Relaxed surfaces of Fe (Fm-3m)

Miller indices refer to the conventional cell with roughly a = 3.6 Å. A slab's termination, or an adsorbate's site, needn't be the most stable one. Unless it was free, the lattice is the bulk crystal's, which may come from another functional.

A (111) slab (Fe4, net moment 10.9 μB), relaxed in RPBE:
4
Lattice="2.6002 0 0 -1.3001 2.2518 0 0 0 20.509" pbc="T T F"
Fe 0 0 7.052
Fe 0 1.501 9.184
Fe 1.3 0.751 11.325
Fe 0 0 13.457

A (111) slab with O added as an adsorbate (Fe28O, net moment 76.1 μB), relaxed in RPBE with the first 14 atoms held:
29
Lattice="-1.3001 6.7554 0 -6.5004 2.2518 0 0 0 20.509" pbc="T T F"
Fe 0 0 5.802
Fe -3.9 2.252 5.802
Fe -1.3 2.252 5.802
Fe -5.2 4.504 5.802
Fe -2.6 4.504 5.802
Fe -6.5 6.755 5.802
Fe -3.9 6.755 5.802
Fe -2.6 1.501 7.934
Fe -6.5 3.753 7.934
Fe -3.9 3.753 7.934
Fe -1.3 3.753 7.934
Fe -5.2 6.005 7.934
Fe -2.6 6.005 7.934
Fe -6.5 8.257 7.934
Fe -1.3 5.254 10.012
Fe -1.317 0.747 10.082
Fe -5.153 3.008 10.087
Fe -2.589 2.989 10.082
Fe -6.519 5.211 10.087
Fe -3.928 5.292 10.087
Fe -5.195 7.522 10.082
Fe -6.468 2.255 12.1
Fe -2.62 4.53 12.1
Fe -6.514 6.725 12.1
Fe -5.2 4.504 12.219
Fe -3.947 2.279 12.301
Fe -1.253 2.278 12.301
Fe -3.901 6.701 12.301
O -2.6 1.501 13.372

A (111) slab (Fe28, net moment 76.4 μB), relaxed in RPBE with the first 14 atoms held:
28
Lattice="-1.3001 6.7554 0 -6.5004 2.2518 0 0 0 20.509" pbc="T T F"
Fe 0 0 5.802
Fe -3.9 2.252 5.802
Fe -1.3 2.252 5.802
Fe -5.2 4.504 5.802
Fe -2.6 4.504 5.802
Fe -6.5 6.755 5.802
Fe -3.9 6.755 5.802
Fe -2.6 1.501 7.934
Fe -6.5 3.753 7.934
Fe -3.9 3.753 7.934
Fe -1.3 3.753 7.934
Fe -5.2 6.005 7.934
Fe -2.6 6.005 7.934
Fe -6.5 8.257 7.934
Fe -1.3 5.254 10.039
Fe -1.31 0.739 10.082
Fe -5.162 3.013 10.084
Fe -2.585 2.999 10.082
Fe -6.51 5.216 10.084
Fe -3.928 5.282 10.084
Fe -5.205 7.521 10.082
Fe -6.478 2.28 12.13
Fe -2.635 4.509 12.13
Fe -6.487 6.722 12.13
Fe -3.891 2.234 12.264
Fe -1.32 2.253 12.264
Fe -5.2 4.504 12.267
Fe -3.89 6.773 12.264
